Relaxed structures: ZrNI on GeH

In the stack, the two sheets are strained by up to about 3% to share a cell.

The stack (Ge14H14I18N18Zr18), relaxed in r2SCAN+rVV10:
82
Lattice="10.8858 0 0 -5.4429 9.4274 0 0 0 27.6488" pbc="T T F"
H 0 0 7.019
H 6.997 1.345 7.018
H 3.109 2.694 7.018
H -0.777 4.041 7.018
H 6.222 5.387 7.018
H 2.332 6.735 7.018
H -1.554 8.08 7.018
Ge 0 0 8.558
Ge 6.998 1.346 8.557
Ge 3.11 2.694 8.557
Ge -0.777 4.04 8.557
Ge 6.221 5.387 8.557
Ge 2.332 6.734 8.556
Ge -1.555 8.08 8.556
Ge 3.888 4.94 9.248
Ge 4.663 0.897 9.254
Ge 0.777 2.245 9.258
Ge 7.776 3.589 9.25
Ge 0 6.285 9.258
Ge -3.886 7.632 9.255
Ge 3.11 8.978 9.258
H 4.659 0.896 10.793
H 0.775 2.246 10.799
H 7.777 3.584 10.789
H 3.887 4.945 10.786
H 0.001 6.286 10.8
H -3.882 7.632 10.795
H 3.111 8.979 10.798
I 2.128 1.215 13.624
I 5.761 1.22 13.635
I 9.383 1.221 13.623
I 0.31 4.358 13.623
I 3.939 4.353 13.649
I 7.565 4.368 13.644
I -1.506 7.505 13.622
I 2.123 7.499 13.623
I 5.745 7.502 13.633
Zr 0.31 2.266 15.86
Zr 3.939 2.265 15.865
Zr 7.567 2.265 15.864
Zr -1.505 5.408 15.862
Zr 2.124 5.407 15.862
Zr 5.751 5.407 15.866
Zr -3.319 8.551 15.861
Zr 0.31 8.551 15.861
Zr 3.938 8.551 15.861
N 0.311 0.171 16.291
N 3.939 0.17 16.29
N 7.568 0.169 16.29
N -1.503 3.312 16.29
N 2.123 3.312 16.291
N 5.753 3.311 16.294
N -3.318 6.457 16.291
N 0.309 6.456 16.289
N 3.937 6.456 16.292
N 0.311 2.265 18.053
N 3.938 2.264 18.054
N 7.567 2.264 18.054
N -1.504 5.407 18.053
N 2.124 5.408 18.053
N 5.752 5.407 18.054
N 0.311 8.55 18.052
N -3.318 8.55 18.053
N 3.94 8.55 18.053
Zr 0.31 0.17 18.483
Zr 3.939 0.168 18.481
Zr 7.568 0.169 18.483
Zr -1.504 3.311 18.482
Zr 2.124 3.312 18.481
Zr 5.752 3.312 18.483
Zr -3.318 6.454 18.481
Zr 0.309 6.455 18.481
Zr 3.938 6.457 18.482
I 2.124 1.218 20.712
I 5.753 1.218 20.712
I 9.382 1.217 20.712
I 0.31 4.36 20.712
I 3.939 4.36 20.712
I 7.567 4.36 20.712
I -1.504 7.502 20.712
I 2.124 7.502 20.712
I 5.753 7.502 20.712
